Relaxed surfaces of HfMoN2 (P63/mmc)

Miller indices refer to the conventional cell with roughly a = 3.0 Å, c = 10.9 Å. A slab's termination, or an adsorbate's site, needn't be the most stable one. Unless it was free, the lattice is the bulk crystal's, which may come from another functional.

A (10-13) slab (24 Hf, 24 Mo and 48 N atoms), relaxed in r2SCAN with the first 34 atoms held:
96
Lattice="6.164 0 0 1.541 13.2878 0 0 0 27.7803" pbc="T T F"
Hf 1.541 10.071 11.76
Hf 4.623 10.071 11.76
N 1.541 7.957 12.393
N 4.623 7.957 12.393
Mo 3.082 12.723 12.648
Mo 6.164 12.723 12.648
N 3.082 1.045 12.748
N 6.164 1.045 12.748
Hf 1.541 2.623 12.825
Hf 4.623 2.623 12.825
N 3.082 4.201 12.902
N 6.164 4.201 12.902
Mo 1.541 5.811 13.003
Mo 4.623 5.811 13.003
N 3.082 10.577 13.257
N 6.164 10.577 13.257
Hf 3.082 8.463 13.89
Hf 6.164 8.463 13.89
N 3.082 6.348 14.523
N 6.164 6.348 14.523
Mo 1.541 11.114 14.778
Mo 4.623 11.114 14.778
N 3.082 12.724 14.878
N 6.164 12.724 14.878
Hf 3.082 1.014 14.955
Hf 6.164 1.014 14.955
N 1.541 2.592 15.032
N 4.623 2.592 15.032
Mo 3.082 4.202 15.133
Mo 6.164 4.202 15.133
N 1.541 8.968 15.387
N 4.623 8.968 15.387
Hf 1.541 6.854 16.02
Hf 4.623 6.854 16.02
Hf 6.138 0.579 7.718
N 1.59 11.888 7.876
N 3.158 7.551 8.127
N 4.719 10.852 8.168
N 3.106 4.364 8.331
N 6.194 4.449 8.334
Hf 4.652 5.975 8.522
Hf 1.605 5.98 8.561
N 6.19 7.486 8.585
Mo 4.545 2.845 8.748
Mo 1.618 2.858 8.751
N 4.642 0.598 9.129
N 1.548 0.682 9.074
Mo 4.415 8.883 9.064
Hf 3.217 11.723 9.141
Mo 1.779 8.699 9.158
Hf 6.249 11.539 9.235
N 6.181 9.632 10.266
N 3.042 10.001 10.257
Mo 3.077 0.964 10.568
Hf 6.169 4.218 10.576
Mo 6.188 0.992 10.659
N 1.585 2.588 10.731
N 4.591 2.58 10.726
Hf 3.097 4.341 10.659
N 1.436 5.768 10.727
N 4.743 5.81 10.681
Mo 6.144 7.547 10.755
Mo 3.062 7.088 11.136
N 4.673 12.196 11.086
N 1.503 12.217 11.198
N 1.579 4.708 16.582
Mo 6.184 9.838 16.645
N 4.573 4.73 16.694
N 6.12 1.05 17.049
Mo 3.102 9.378 17.025
N 3.114 1.057 17.055
Mo 1.517 2.645 17.122
N 4.503 11.115 17.099
N 1.646 11.157 17.053
Hf 6.149 12.584 17.122
Mo 4.628 2.673 17.213
Hf 3.077 12.707 17.204
N 6.204 6.924 17.524
N 3.065 7.293 17.514
Hf 2.997 5.386 18.545
Hf 6.029 5.202 18.64
Mo 1.303 8.226 18.622
N 3.063 3.04 18.651
N 6.157 2.956 18.707
Mo 4.831 8.042 18.716
Mo 3.16 0.792 19.033
Mo 6.087 0.779 19.03
N 3.056 9.439 19.195
Hf 1.477 10.945 19.219
Hf 4.594 10.95 19.258
N 3.052 12.477 19.446
N 6.14 12.561 19.449
N 4.527 6.073 19.612
N 6.088 9.375 19.654
N 1.492 5.037 19.905
Hf 1.567 3.059 20.062

A (10-13) slab (12 Hf, 12 Mo and 24 N atoms), relaxed in r2SCAN with the first 18 atoms held:
48
Lattice="3.082 0 0 1.541 13.2878 0 0 0 27.147" pbc="T T F"
Hf 3.082 5.246 11.127
N 3.082 3.132 11.76
Mo 1.541 7.898 12.014
N 3.082 9.508 12.115
Hf 1.541 11.086 12.192
N 3.082 12.663 12.268
Mo 3.082 0.986 12.369
N 1.541 5.752 12.623
Hf 1.541 3.637 13.257
N 1.541 1.523 13.89
Mo 3.082 6.289 14.144
N 1.541 7.899 14.245
Hf 3.082 9.477 14.322
N 1.541 11.055 14.399
Mo 3.082 12.665 14.499
N 3.082 4.143 14.754
Hf 3.082 2.029 15.387
N 1.541 13.203 16.02
N 3.082 5.983 7.697
N 3.082 12.753 7.651
Hf 3.082 1.035 7.787
N 1.541 2.606 7.909
Mo 1.541 11.198 8.15
Mo 3.082 4.065 8.402
N 1.541 9.046 8.568
Hf 1.541 6.882 8.663
N 1.541 4.773 9.72
N 3.082 0.964 9.864
Hf 3.082 12.663 9.928
Mo 3.082 9.398 9.991
N 1.541 11.028 10.124
Mo 1.541 2.591 10.179
N 3.082 7.329 10.498
Mo 1.541 4.903 16.19
N 3.082 9.478 16.411
N 3.082 6.349 16.549
Hf 1.541 7.863 16.526
Mo 1.541 11.107 16.521
N 1.541 2.147 16.955
Hf 1.541 0.328 17.919
Mo 3.082 3.356 17.859
N 3.082 11.383 18.097
Mo 3.082 9.272 18.423
N 1.541 4.697 18.476
Hf 3.082 6.199 18.656
N 1.541 7.759 18.848
N 3.082 0.208 19.238
Hf 1.541 11.523 19.655

A (10-12) slab (10 Hf, 10 Mo and 20 N atoms), relaxed in r2SCAN with the first 14 atoms held:
40
Lattice="3.082 0 0 0 11.8721 0 0 0 27.2997" pbc="T T F"
N 0 11.441 11.473
Mo 1.541 9.84 11.663
N 0 5.105 12.268
N 1.541 7.838 12.647
Mo 0 3.103 13.252
N 1.541 1.501 13.442
Hf 1.541 5.871 13.65
Hf 0 11.807 13.65
N 1.541 10.241 13.858
Mo 0 8.639 14.047
N 1.541 3.905 14.652
N 0 6.637 15.032
Mo 1.541 1.903 15.637
N 0 0.301 15.826
N 1.541 3.921 8.196
N 0 7.308 8.483
Mo 0 5.302 8.701
N 1.541 0.883 8.845
Hf 0 2.449 8.816
Hf 1.541 8.653 8.784
Mo 0 11.317 9.473
N 1.541 5.774 10.065
N 0 9.291 10.307
Hf 0 7.115 10.863
Hf 1.541 1.104 11.124
N 0 2.605 11.074
Mo 1.541 4.078 11.135
Mo 1.541 7.664 16.164
N 0 9.138 16.225
Hf 1.541 10.639 16.175
Hf 0 4.628 16.437
N 0 2.452 16.992
N 1.541 5.969 17.235
Mo 0 0.426 17.827
Hf 1.541 3.09 18.515
Hf 0 9.294 18.484
N 1.541 10.86 18.455
Mo 0 6.441 18.599
N 0 4.435 18.817
N 1.541 7.822 19.104
